Relaxed structures from a DFT study of interstitial H in amorphous In-Ga oxide (In:Ga = 3:1)

They can include metastable forms and reference structures, such as a clean host or a free molecule. Learned potentials proposed many of the starting structures, and made any amorphous part.

A periodic cell (Ga18HIn54O108, charge +1), relaxed in HSE06:
181
Lattice="13.2457 0 0 0 13.2457 0 0 0 13.2457" pbc="T T T"
O 8.191 6.925 0.007
O 10.028 4.941 0.076
H 5.053 8.269 0.144
In 2.522 9.037 0.264
O 1.852 11.089 0.332
In 13.002 11.414 0.286
O 3.466 0.092 0.447
O 6.508 1.234 0.361
Ga 7.364 8.499 0.415
In 12.058 4.952 0.605
In 12.873 1.719 0.676
O 11.501 10.022 0.743
O 6.506 3.811 1.003
O 3.416 6.036 0.98
O 3.777 3.125 1.1
In 8.135 5.169 1.091
O 11.898 13.143 1.1
In 9.745 0.427 1.223
O 9.041 2.43 1.442
O 0.953 5.029 1.478
O 4.074 9.055 1.629
In 5.309 13.138 1.637
In 12.239 8.196 1.71
O 1.247 1.19 1.846
In 9.424 10.179 1.825
O 1.118 8.448 1.869
O 8.61 12.106 1.867
Ga 7.231 2.327 1.982
O 12.165 3.291 1.996
In 2.155 12.508 1.959
In 4.826 4.888 2.066
O 7.497 9.103 2.106
O 11.809 6.221 2.281
O 6.62 6.031 2.452
In 2.068 6.661 2.546
O 0.32 11.516 2.533
In 2.879 2.27 2.712
O 10.346 8.418 2.772
O 9.38 4.943 2.942
O 6.644 0.872 3.031
Ga 4.497 10.164 2.993
O 5.659 11.562 2.969
Ga 0.188 4.297 3.15
O 3.588 0.393 3.179
In 10.356 2.99 3.228
In 11.95 12.659 3.244
O 10.415 0.87 3.291
Ga 10.323 6.529 3.397
O 10.678 11.031 3.49
O 2.921 11.103 3.498
O 7.198 3.291 3.695
O 4.373 3.419 3.7
O 3.675 5.956 3.671
In 1.119 9.93 3.743
In 7.541 12.194 3.689
O 1.598 3.225 3.99
O 0.844 5.809 4.048
In 7.04 8.427 3.969
O 12.669 8.672 4.008
In 7.539 5.269 4.182
O 8.678 7.138 4.33
Ga 11.026 9.434 4.277
O 12.32 3.495 4.443
O 5.093 9.262 4.566
O 7.872 10.275 4.577
In 5.714 2.207 4.737
O 2.099 8.411 4.823
O 12.584 0.343 4.978
In 3.981 7.446 5.093
In 3.42 12.661 5.064
In 3.031 4.381 5.181
O 11.118 6.287 5.156
O 6.079 6.84 5.22
O 9.855 2.895 5.315
O 5.307 0.26 5.481
In 0.453 2.106 5.455
In 0.071 7.035 5.456
O 8.522 12.814 5.571
O 0.848 10.89 5.655
In 10.456 0.865 5.937
O 10.31 9.203 5.916
O 1.995 0.666 6.078
In 11.485 4.277 6.096
O 8.123 5.311 6.261
O 2.842 6.08 6.318
In 9.518 7.243 6.269
O 4.354 3.179 6.382
In 8.783 10.703 6.353
O 6.821 2.402 6.599
O 3.456 11.2 6.611
In 0.07 12.478 6.649
In 6.886 0.174 6.786
O 1.607 3.383 6.771
In 1.969 9.481 6.763
In 5.189 10.028 6.772
O 12.12 2.114 6.924
Ga 6.767 6.455 6.912
O 11.194 12.323 6.929
O 0.242 8.351 7
In 8.662 3.351 7.068
O 12.942 5.51 7.103
O 3.928 8.413 7.082
O 6.797 11.161 7.259
O 7.72 7.956 7.38
In 3.017 1.985 7.612
Ga 5.789 3.625 7.726
O 9.414 1.476 7.75
O 5.484 5.516 7.786
O 10.431 4.252 7.861
Ga 0.947 4.505 8.089
In 3.66 6.508 8.153
O 10.347 7.374 8.184
In 11.993 8.642 8.332
O 9.398 10.361 8.296
O 4.072 0.409 8.454
O 0.957 12.514 8.535
Ga 10.721 11.603 8.573
O 7.475 3.917 8.733
In 3.077 11.904 8.664
O 6.846 0.184 8.795
In 11.236 2.327 8.82
O 4.778 2.811 8.996
In 11.456 5.666 9.03
O 2.096 9.824 9.036
O 4.724 10.459 9.02
O 12.179 10.54 8.999
O 2.392 5.148 9.075
O 12.839 4.027 9.349
In 8.655 8.4 9.289
O 1.964 2.347 9.517
In 6.528 11.439 9.533
O 12.71 7.203 9.655
O 10.254 12.959 9.684
In 8.522 0.966 9.807
Ga 5.194 1.116 9.869
O 4.286 7.543 9.878
Ga 3.662 9.258 10.002
O 9.667 2.646 10.22
Ga 8.257 4.762 10.159
O 7.613 6.626 10.214
In 0.591 10.884 10.249
In 0.999 0.633 10.291
O 12.293 1.34 10.307
In 3.494 3.824 10.349
O 7.556 9.83 10.367
O 10.018 5.363 10.491
O 2.298 12.212 10.694
O 5.167 12.666 10.786
O 10.086 8.495 10.912
O 6.792 1.534 10.96
In 5.763 6.723 11.131
In 0.256 3.455 11.227
O 7.883 12.363 11.206
Ga 11.191 13.106 11.28
O 4.322 2.091 11.433
O 5.103 4.817 11.358
In 0.071 7.395 11.566
Ga 8.683 10.741 11.571
O 12.889 12.349 11.617
O 13.095 9.548 11.697
O 3.495 9.772 11.74
O 10.477 11.164 11.66
O 7.943 4.072 11.877
O 2.225 4.028 12.011
In 9.831 6.722 12.037
Ga 11.208 9.481 12.097
O 0.998 1.631 12.241
O 0.022 5.394 12.188
In 3.766 11.803 12.213
Ga 6.515 13.189 12.164
In 9.84 3.04 12.251
In 6.106 3.095 12.26
O 10.085 0.859 12.448
O 1.89 7.312 12.492
O 11.942 3.086 12.616
O 5.787 8.094 12.768
In 2.901 2.001 12.906
O 11.615 7.609 12.911
Ga 1.999 5.495 13.118
O 8.627 9.746 13.117
O 5.667 11.879 13.224

A periodic cell (Ga18HIn54O108, charge +1), relaxed in r2SCAN:
181
Lattice="13.2457 0 0 0 13.2457 0 0 0 13.2457" pbc="T T T"
O 5.585 11.806 0.008
O 9.98 5.016 0.094
In 3.561 8.319 0.064
O 1.889 11.357 0.289
In 13.07 11.355 0.269
O 6.578 1.152 0.361
Ga 7.136 8.461 0.436
O 3.532 0.265 0.482
In 12.029 5.015 0.579
In 12.857 1.723 0.688
O 11.433 10.056 0.753
O 3.454 6.193 0.88
O 6.462 3.775 1.01
O 3.643 3.324 1.088
In 8.082 5.194 1.059
O 11.836 13.143 1.052
In 9.689 0.413 1.235
O 9.045 2.467 1.391
O 0.982 5.139 1.461
In 12.212 8.223 1.716
In 5.308 13.125 1.656
In 9.335 10.148 1.816
O 8.531 12.089 1.849
O 1.026 8.505 1.867
O 1.167 1.211 1.959
Ga 7.251 2.334 2.011
O 12.186 3.352 1.98
O 3.915 8.816 2.04
In 2.143 12.573 1.963
In 4.787 4.94 2.063
O 7.39 9.067 2.122
O 11.798 6.227 2.304
O 6.597 6.039 2.423
In 2.058 6.829 2.548
O 0.285 11.52 2.502
In 2.858 2.305 2.685
O 10.305 8.436 2.783
O 9.348 4.961 2.932
O 6.649 0.874 3.04
O 5.646 11.541 2.992
Ga 0.18 4.378 3.127
Ga 4.46 10.168 3.095
O 3.602 0.443 3.195
In 10.375 3.037 3.218
In 11.925 12.665 3.207
O 10.372 0.9 3.283
Ga 10.292 6.547 3.388
O 2.899 11.149 3.521
O 10.602 11.07 3.509
O 3.638 5.969 3.628
In 1.11 9.913 3.644
O 7.212 3.283 3.7
O 4.374 3.436 3.682
In 7.534 12.193 3.715
O 1.572 3.268 3.965
O 0.862 5.85 4.05
In 7.001 8.446 4.014
O 12.62 8.704 4.054
In 7.514 5.275 4.174
O 8.643 7.151 4.326
Ga 10.988 9.48 4.294
O 12.292 3.558 4.421
O 7.909 10.277 4.584
In 5.686 2.186 4.708
O 5.097 9.307 4.683
O 2.076 8.418 4.8
O 12.52 0.368 4.965
O 11.085 6.308 5.145
In 3.954 7.459 5.08
In 3.372 12.665 5.062
In 2.998 4.405 5.153
O 6.04 6.802 5.2
O 9.829 2.929 5.31
In 0.417 2.138 5.407
In 0.05 7.091 5.43
O 5.287 0.234 5.458
O 0.83 10.924 5.594
O 8.508 12.854 5.583
In 10.43 0.887 5.904
O 10.326 9.235 5.974
O 1.944 0.683 6.061
In 11.462 4.316 6.1
O 8.109 5.324 6.269
O 2.842 6.087 6.324
In 9.498 7.253 6.255
O 4.327 3.168 6.365
In 8.807 10.754 6.376
O 6.81 2.395 6.572
O 3.43 11.219 6.623
In 0.04 12.49 6.625
O 1.587 3.412 6.741
In 1.957 9.53 6.732
In 6.831 0.165 6.797
In 5.183 10.041 6.799
O 12.094 2.171 6.892
Ga 6.744 6.462 6.904
O 11.134 12.325 6.922
O 0.253 8.386 7.007
In 8.642 3.368 7.057
O 12.926 5.592 7.068
O 3.895 8.427 7.089
O 7.671 8.003 7.315
O 6.806 11.185 7.273
In 2.977 1.96 7.576
Ga 5.761 3.603 7.663
O 9.428 1.51 7.778
O 5.491 5.499 7.799
O 10.402 4.315 7.889
Ga 0.962 4.597 8.017
In 3.682 6.552 8.162
O 10.331 7.408 8.178
In 11.96 8.723 8.268
O 4.121 0.407 8.396
O 9.345 10.438 8.375
O 0.919 12.545 8.523
Ga 10.701 11.671 8.602
In 3.055 11.938 8.674
O 6.846 0.199 8.812
In 11.236 2.412 8.806
O 7.448 3.871 8.763
O 4.823 2.809 9.001
O 2.398 5.186 9.047
In 11.513 5.753 9.033
O 2.085 9.843 9.045
O 4.708 10.491 8.998
O 12.141 10.594 9.023
In 8.656 8.4 9.221
O 12.893 4.153 9.295
O 2.013 2.293 9.496
In 6.516 11.42 9.539
O 12.671 7.359 9.694
O 10.333 13.065 9.724
In 8.546 0.999 9.794
Ga 5.232 1.099 9.845
O 4.387 7.596 9.855
Ga 3.667 9.28 9.991
Ga 8.481 4.568 10.13
O 7.802 6.565 10.115
O 9.606 2.772 10.238
H 5.836 4.627 10.211
In 0.924 0.638 10.314
O 12.38 1.649 10.31
In 3.422 3.783 10.262
In 0.577 10.889 10.252
O 7.393 9.657 10.352
O 10.151 5.351 10.546
O 2.258 12.234 10.689
O 5.107 12.689 10.815
O 6.84 1.459 10.979
O 5.291 4.913 10.968
O 9.963 8.602 10.962
In 6.034 6.982 11.054
In 0.168 3.453 11.194
O 7.825 12.198 11.174
Ga 11.009 12.897 11.44
O 4.391 2.204 11.45
Ga 8.586 10.529 11.548
In 0.126 7.474 11.598
O 12.801 12.401 11.579
O 3.501 9.761 11.736
O 10.356 11.123 11.701
O 13.057 9.624 11.758
O 7.93 4.073 11.895
O 2.231 4.049 11.954
In 9.737 6.761 12.005
Ga 11.185 9.47 12.141
O 0.016 5.423 12.17
Ga 6.49 13.069 12.17
O 0.993 1.652 12.278
In 6.192 2.96 12.312
In 9.809 3.025 12.347
O 2.026 7.236 12.307
In 3.633 11.81 12.294
O 9.94 0.824 12.424
O 11.885 3.108 12.656
O 5.604 8.064 12.741
In 2.908 2.087 12.878
O 11.579 7.618 12.893
Ga 1.964 5.498 13.085
O 7.984 6.904 13.117
O 8.473 9.674 13.15

A periodic cell (Ga18HIn54O108, charge +1), relaxed in HSE06:
181
Lattice="13.2457 0 0 0 13.2457 0 0 0 13.2457" pbc="T T T"
O 5.526 11.774 0.009
O 9.995 4.964 0.073
In 3.598 8.297 0.056
O 6.587 1.074 0.319
O 1.853 11.403 0.286
In 13.047 11.387 0.284
Ga 7.152 8.415 0.45
O 3.529 0.276 0.489
In 12.032 4.995 0.592
In 12.876 1.721 0.685
O 11.451 10.056 0.737
O 3.448 6.189 0.891
O 6.48 3.712 1.018
In 8.094 5.141 1.045
O 3.616 3.328 1.111
O 11.847 13.16 1.074
In 9.699 0.417 1.262
O 9.042 2.448 1.446
O 0.984 5.135 1.474
In 5.306 13.121 1.635
In 12.204 8.233 1.711
In 9.318 10.146 1.809
O 1.005 8.494 1.904
O 8.549 12.092 1.869
O 1.173 1.222 1.955
O 12.197 3.351 1.987
O 3.921 8.853 2.004
In 2.135 12.583 1.968
Ga 7.27 2.349 2.088
In 4.77 4.929 2.065
O 7.386 9.042 2.13
O 11.765 6.25 2.267
O 6.59 5.97 2.397
In 2.038 6.816 2.545
O 0.288 11.534 2.521
In 2.854 2.301 2.698
O 10.305 8.451 2.772
O 9.351 4.952 2.925
O 6.626 0.878 3.033
O 5.64 11.557 2.984
Ga 0.197 4.367 3.137
Ga 4.453 10.183 3.085
O 3.577 0.442 3.201
In 10.399 3.032 3.228
In 11.933 12.671 3.227
O 10.397 0.904 3.297
Ga 10.282 6.553 3.374
O 10.617 11.076 3.481
O 2.892 11.156 3.525
O 3.623 5.976 3.623
O 4.369 3.432 3.693
In 1.101 9.917 3.653
In 7.523 12.201 3.708
O 7.201 3.287 3.754
O 1.584 3.273 3.984
O 0.831 5.868 4.041
In 7.005 8.469 4.029
O 12.608 8.72 4.073
In 7.522 5.287 4.152
O 8.64 7.155 4.317
Ga 10.975 9.495 4.28
O 12.303 3.556 4.426
O 7.884 10.296 4.576
In 5.674 2.2 4.742
O 5.084 9.316 4.672
O 2.073 8.433 4.807
O 12.54 0.379 4.978
O 11.077 6.31 5.135
In 3.948 7.471 5.064
In 3.361 12.677 5.061
In 3.018 4.4 5.16
O 6.045 6.831 5.186
O 9.849 2.921 5.312
In 0.428 2.148 5.428
In 0.027 7.105 5.421
O 5.266 0.256 5.467
O 0.816 10.922 5.61
O 8.489 12.844 5.588
In 10.454 0.903 5.921
O 10.273 9.252 5.934
O 1.951 0.695 6.072
In 11.477 4.323 6.096
O 8.108 5.31 6.234
In 9.516 7.271 6.243
O 2.889 6.082 6.307
O 4.338 3.168 6.378
In 8.76 10.744 6.372
O 6.817 2.387 6.593
O 3.403 11.238 6.625
In 0.052 12.497 6.63
In 1.944 9.531 6.727
In 6.814 0.15 6.786
O 1.601 3.415 6.753
In 5.133 10.058 6.789
O 12.104 2.202 6.893
Ga 6.76 6.45 6.873
O 11.167 12.376 6.946
In 8.649 3.376 7.04
O 0.253 8.378 7.009
O 12.935 5.591 7.056
O 3.874 8.438 7.078
O 7.714 7.959 7.318
O 6.768 11.162 7.255
In 2.989 1.967 7.586
Ga 5.777 3.604 7.68
O 9.453 1.537 7.776
O 5.507 5.504 7.779
O 10.414 4.326 7.874
Ga 0.97 4.607 8.019
In 3.7 6.549 8.144
O 10.367 7.432 8.165
In 12.014 8.709 8.319
O 9.33 10.459 8.35
O 4.114 0.412 8.408
O 0.916 12.562 8.529
Ga 10.689 11.676 8.589
O 7.473 3.889 8.75
In 3.04 11.953 8.678
O 6.866 0.161 8.791
In 11.249 2.437 8.799
O 4.836 2.806 9.011
O 2.426 5.182 9.025
In 11.505 5.753 9.03
O 2.064 9.87 9.047
O 4.686 10.513 8.999
O 12.127 10.595 9.021
In 8.673 8.377 9.216
O 12.91 4.189 9.309
O 2.043 2.293 9.503
In 6.513 11.402 9.529
In 8.547 1.021 9.745
O 12.677 7.329 9.718
O 10.302 13.051 9.738
Ga 5.239 1.092 9.847
O 4.362 7.625 9.823
Ga 3.64 9.304 9.986
Ga 8.464 4.586 10.142
O 7.787 6.567 10.132
O 9.621 2.771 10.23
H 5.825 4.633 10.196
In 0.931 0.658 10.316
O 12.416 1.69 10.277
In 3.437 3.79 10.267
O 7.393 9.629 10.311
In 0.554 10.919 10.252
O 10.132 5.375 10.532
O 2.238 12.24 10.693
O 5.095 12.691 10.816
O 6.856 1.435 10.935
O 5.261 4.958 10.915
In 5.994 6.997 10.991
O 9.942 8.596 10.976
In 0.181 3.465 11.199
O 7.789 12.132 11.178
O 4.42 2.233 11.473
Ga 8.569 10.476 11.54
Ga 10.961 12.863 11.454
In 0.136 7.47 11.614
O 12.763 12.405 11.587
O 13.051 9.614 11.715
O 3.514 9.751 11.743
O 10.329 11.099 11.707
O 7.931 4.039 11.895
O 2.234 4.058 11.947
In 9.761 6.753 12.024
Ga 11.196 9.468 12.13
O 0.018 5.422 12.198
Ga 6.471 13.004 12.164
O 1.016 1.663 12.276
In 6.246 2.871 12.335
In 9.842 3.009 12.316
O 2.023 7.238 12.334
In 3.603 11.804 12.301
O 9.953 0.824 12.457
O 11.909 3.094 12.659
O 5.635 7.998 12.733
In 2.927 2.097 12.88
O 11.587 7.628 12.88
Ga 1.962 5.494 13.094
O 8.074 6.891 13.199
O 8.446 9.666 13.162

A periodic cell (Ga18HIn54O108, charge +1), relaxed in r2SCAN:
181
Lattice="13.2457 0 0 0 13.2457 0 0 0 13.2457" pbc="T T T"
O 5.594 11.844 0.029
O 9.998 4.999 0.107
Ga 7.191 8.486 0.336
O 1.913 11.313 0.31
In 13.084 11.357 0.254
O 6.515 1.224 0.378
O 3.521 0.253 0.516
In 12.033 4.999 0.6
In 12.852 1.716 0.694
O 11.467 10.047 0.74
O 3.416 6.248 0.919
O 6.461 3.816 1.007
O 3.627 3.329 1.098
In 8.086 5.207 1.062
O 11.877 13.121 1.054
In 9.726 0.407 1.183
O 9.041 2.455 1.38
O 0.991 5.079 1.491
In 12.244 8.227 1.7
In 5.314 13.154 1.677
In 9.345 10.143 1.807
O 8.562 12.091 1.817
O 1.177 1.215 1.95
H 5.022 8.345 1.949
O 1.101 8.475 1.878
O 4.229 8.906 1.929
Ga 7.235 2.341 1.966
O 12.163 3.333 1.992
In 2.14 12.562 1.97
In 4.791 4.922 2.058
O 7.327 9.063 2.067
O 11.83 6.232 2.313
O 6.57 6.084 2.433
O 0.307 11.505 2.525
In 1.977 6.733 2.597
In 2.868 2.29 2.697
O 10.308 8.423 2.757
O 9.351 4.958 2.93
O 6.672 0.894 3.05
O 5.722 11.597 3.026
O 3.581 0.414 3.226
O 10.371 0.869 3.244
In 10.335 3.001 3.216
Ga 0.169 4.299 3.158
Ga 4.55 10.264 3.214
In 11.931 12.653 3.207
Ga 10.315 6.53 3.383
O 10.621 11.047 3.494
O 2.935 11.098 3.499
O 3.636 5.973 3.625
O 7.207 3.3 3.683
O 4.373 3.432 3.689
In 1.112 9.896 3.668
In 7.624 12.244 3.703
O 1.578 3.225 3.994
In 7.074 8.446 4.003
O 12.632 8.671 4.034
O 0.831 5.776 4.107
In 7.506 5.282 4.174
O 8.673 7.137 4.325
Ga 10.992 9.449 4.273
O 12.289 3.481 4.443
O 7.962 10.285 4.538
In 5.702 2.2 4.727
O 5.147 9.279 4.683
O 2.118 8.401 4.784
O 12.52 0.333 4.981
In 3.98 7.423 5.111
In 3.378 12.676 5.109
In 2.995 4.377 5.179
O 11.097 6.273 5.153
O 6.066 6.805 5.207
O 9.829 2.89 5.31
In 0.424 2.093 5.447
O 5.29 0.249 5.484
In 0.012 7.043 5.464
O 0.88 10.911 5.601
O 8.536 12.845 5.588
In 10.442 0.859 5.947
O 10.33 9.188 5.943
O 1.946 0.662 6.106
In 11.466 4.267 6.109
O 8.118 5.327 6.274
O 2.832 6.075 6.327
In 9.5 7.221 6.275
O 4.333 3.174 6.378
In 8.828 10.724 6.364
O 6.804 2.392 6.585
O 3.471 11.186 6.62
In 0.037 12.448 6.644
In 1.976 9.489 6.735
In 6.858 0.167 6.806
O 1.579 3.387 6.768
In 5.226 10.01 6.839
O 12.097 2.119 6.935
Ga 6.748 6.457 6.926
O 11.14 12.276 6.924
O 0.236 8.379 6.993
In 8.64 3.348 7.054
O 12.916 5.532 7.117
O 3.921 8.401 7.096
O 7.667 8.003 7.34
O 6.842 11.181 7.268
In 2.989 1.986 7.633
Ga 5.773 3.612 7.722
O 9.403 1.482 7.778
O 5.478 5.504 7.8
O 10.398 4.274 7.883
Ga 0.935 4.516 8.083
In 3.652 6.514 8.177
O 10.32 7.369 8.192
In 11.948 8.679 8.297
O 9.406 10.344 8.332
O 4.083 0.399 8.437
O 0.936 12.507 8.533
Ga 10.707 11.615 8.609
O 7.457 3.861 8.74
In 3.07 11.902 8.671
O 6.82 0.201 8.823
In 11.206 2.358 8.84
O 4.757 2.802 8.992
In 11.486 5.701 9.036
O 2.119 9.809 9.032
O 4.747 10.459 9.005
O 12.176 10.563 9.004
O 2.367 5.157 9.081
O 12.831 4.04 9.336
In 8.643 8.403 9.27
O 1.943 2.334 9.537
In 6.519 11.454 9.572
O 12.706 7.276 9.659
O 10.256 13.002 9.691
In 8.504 0.987 9.839
Ga 5.175 1.109 9.885
O 4.361 7.533 9.877
Ga 3.703 9.239 9.976
Ga 8.4 4.618 10.133
O 7.754 6.562 10.133
O 9.59 2.74 10.239
In 0.605 10.857 10.244
In 0.959 0.612 10.315
In 3.489 3.847 10.343
O 12.271 1.42 10.352
O 7.508 9.792 10.378
O 10.119 5.321 10.543
O 2.292 12.198 10.689
O 5.116 12.668 10.829
O 10.065 8.539 10.922
O 6.781 1.526 10.989
In 5.93 6.685 11.088
In 0.208 3.423 11.219
O 7.84 12.334 11.229
Ga 11.16 13.072 11.313
O 4.317 2.112 11.431
O 5.096 4.83 11.357
In 0.103 7.441 11.578
Ga 8.649 10.701 11.576
O 12.874 12.354 11.571
O 13.079 9.582 11.733
O 3.526 9.744 11.722
O 10.435 11.175 11.669
O 7.937 4.112 11.902
O 2.195 4.002 11.998
In 9.791 6.742 12.011
Ga 11.196 9.493 12.111
In 6.101 3.113 12.243
O 0.02 5.408 12.198
O 2.026 7.166 12.228
Ga 6.459 13.158 12.195
O 0.976 1.61 12.277
In 9.807 3.049 12.327
In 3.65 11.8 12.309
O 10.02 0.857 12.403
O 11.905 3.103 12.643
O 5.632 7.98 12.719
In 2.89 2.063 12.898
O 11.611 7.606 12.911
Ga 1.95 5.468 13.095
O 8.525 9.718 13.119
O 8.085 6.933 13.164
In 3.562 8.217 13.158

A periodic cell (Ga18HIn54O108, charge +1), relaxed in HSE06:
181
Lattice="13.2457 0 0 0 13.2457 0 0 0 13.2457" pbc="T T T"
O 8.443 9.722 0.03
O 5.544 11.843 0.039
O 10.026 4.958 0.09
O 8.195 6.933 0.058
O 1.907 11.357 0.322
In 13.106 11.419 0.257
O 6.512 1.192 0.363
Ga 7.153 8.401 0.385
O 3.511 0.272 0.531
In 12.049 4.986 0.611
In 12.877 1.731 0.686
O 11.576 10.043 0.72
O 3.441 6.234 0.944
O 6.455 3.765 0.972
O 3.578 3.346 1.12
In 8.106 5.13 1.058
O 11.905 13.144 1.05
In 9.752 0.464 1.183
O 9.031 2.469 1.398
O 0.992 5.105 1.507
In 12.265 8.21 1.706
In 9.643 10.302 1.68
In 5.297 13.154 1.675
O 8.635 12.111 1.81
O 1.084 8.471 1.925
H 5.179 8.777 1.851
O 4.17 9.007 1.872
O 1.171 1.222 1.963
Ga 7.228 2.32 1.966
O 12.19 3.342 1.993
O 6.629 8.859 2.045
In 2.149 12.577 1.993
In 4.797 4.909 2.068
O 11.777 6.258 2.281
O 6.61 5.938 2.438
O 0.325 11.534 2.542
In 1.997 6.745 2.607
In 2.859 2.297 2.712
O 10.28 8.487 2.702
O 9.375 4.936 2.939
O 6.675 0.866 3.033
O 5.679 11.62 3.046
O 3.57 0.436 3.239
O 10.431 0.904 3.206
In 10.359 3.01 3.227
Ga 0.19 4.307 3.17
Ga 4.499 10.276 3.213
In 11.99 12.717 3.213
Ga 10.289 6.547 3.369
O 10.711 11.085 3.45
O 3.633 5.965 3.637
O 2.903 11.142 3.556
O 7.214 3.263 3.692
O 4.384 3.415 3.696
In 1.09 9.907 3.685
In 7.61 12.207 3.656
O 1.592 3.247 4.018
In 7.027 8.422 3.97
O 12.598 8.679 4.04
O 0.796 5.817 4.087
In 7.539 5.244 4.169
Ga 10.96 9.47 4.243
O 8.665 7.144 4.292
O 12.298 3.498 4.447
O 7.961 10.247 4.436
In 5.718 2.195 4.737
O 5.103 9.306 4.7
O 2.108 8.42 4.785
O 12.536 0.367 5.003
O 11.08 6.282 5.147
In 3.971 7.442 5.096
In 3.383 12.698 5.116
In 3.041 4.37 5.184
O 6.063 6.829 5.2
O 9.847 2.865 5.321
O 5.275 0.275 5.51
In 0.436 2.119 5.47
In 13.219 7.053 5.45
O 0.819 10.88 5.631
O 8.519 12.794 5.569
O 10.26 9.209 5.883
In 10.466 0.863 5.985
O 1.943 0.669 6.117
In 11.466 4.269 6.111
O 8.119 5.309 6.242
O 2.868 6.065 6.305
In 9.505 7.242 6.261
In 8.724 10.666 6.321
O 4.349 3.167 6.386
O 6.819 2.377 6.603
O 3.421 11.214 6.639
In 0.067 12.464 6.648
In 1.956 9.488 6.731
In 6.86 0.135 6.794
O 1.6 3.383 6.785
In 5.15 10.028 6.824
O 12.109 2.164 6.944
Ga 6.757 6.446 6.896
O 0.247 8.34 7.004
O 11.2 12.338 6.965
In 8.65 3.338 7.057
O 12.91 5.515 7.124
O 3.878 8.409 7.093
O 6.792 11.144 7.218
O 7.714 7.955 7.346
In 3.006 1.988 7.638
Ga 5.787 3.608 7.729
O 9.427 1.482 7.786
O 5.489 5.506 7.787
O 10.399 4.279 7.876
Ga 0.931 4.504 8.09
In 3.65 6.503 8.148
O 10.36 7.39 8.177
O 9.358 10.348 8.274
In 12.02 8.637 8.354
O 4.069 0.401 8.459
O 0.932 12.499 8.547
Ga 10.674 11.589 8.571
O 7.476 3.888 8.728
In 3.066 11.906 8.693
O 6.855 0.133 8.808
In 11.223 2.369 8.843
O 4.767 2.791 8.99
In 11.472 5.687 9.038
O 2.107 9.827 9.036
O 4.74 10.464 9.012
O 12.126 10.531 9.03
O 2.379 5.143 9.065
In 8.667 8.407 9.268
O 12.833 4.028 9.363
O 1.947 2.333 9.54
In 6.523 11.427 9.601
O 12.712 7.219 9.7
O 10.175 12.899 9.73
In 8.508 0.971 9.82
O 4.321 7.535 9.836
Ga 5.17 1.093 9.894
Ga 3.683 9.247 9.98
Ga 8.37 4.675 10.132
O 7.734 6.576 10.136
O 9.612 2.708 10.221
In 0.588 10.885 10.217
In 0.956 0.626 10.315
O 12.241 1.33 10.309
In 3.499 3.837 10.333
O 7.532 9.777 10.394
O 10.096 5.346 10.539
O 2.276 12.211 10.702
O 5.11 12.659 10.832
O 6.785 1.503 10.956
In 5.877 6.674 11.002
O 10.031 8.534 10.959
In 0.256 3.471 11.24
O 5.127 4.801 11.296
O 7.808 12.279 11.285
Ga 11.151 13.078 11.294
O 4.329 2.116 11.435
In 0.152 7.432 11.597
O 12.847 12.33 11.573
O 13.098 9.556 11.657
O 3.541 9.732 11.731
Ga 8.612 10.653 11.67
O 10.393 11.143 11.798
O 7.958 4.097 11.885
O 2.226 4.026 11.998
In 9.819 6.738 12.052
Ga 11.249 9.485 12.059
In 6.132 3.094 12.21
O 0.039 5.414 12.229
Ga 6.439 13.131 12.205
O 0.995 1.64 12.264
In 9.847 3.056 12.272
O 2.05 7.177 12.289
In 3.631 11.787 12.32
O 10.047 0.877 12.411
O 11.942 3.098 12.624
O 5.658 7.92 12.635
In 2.913 2.072 12.901
O 11.639 7.628 12.897
Ga 1.989 5.47 13.131
In 3.627 8.213 13.189
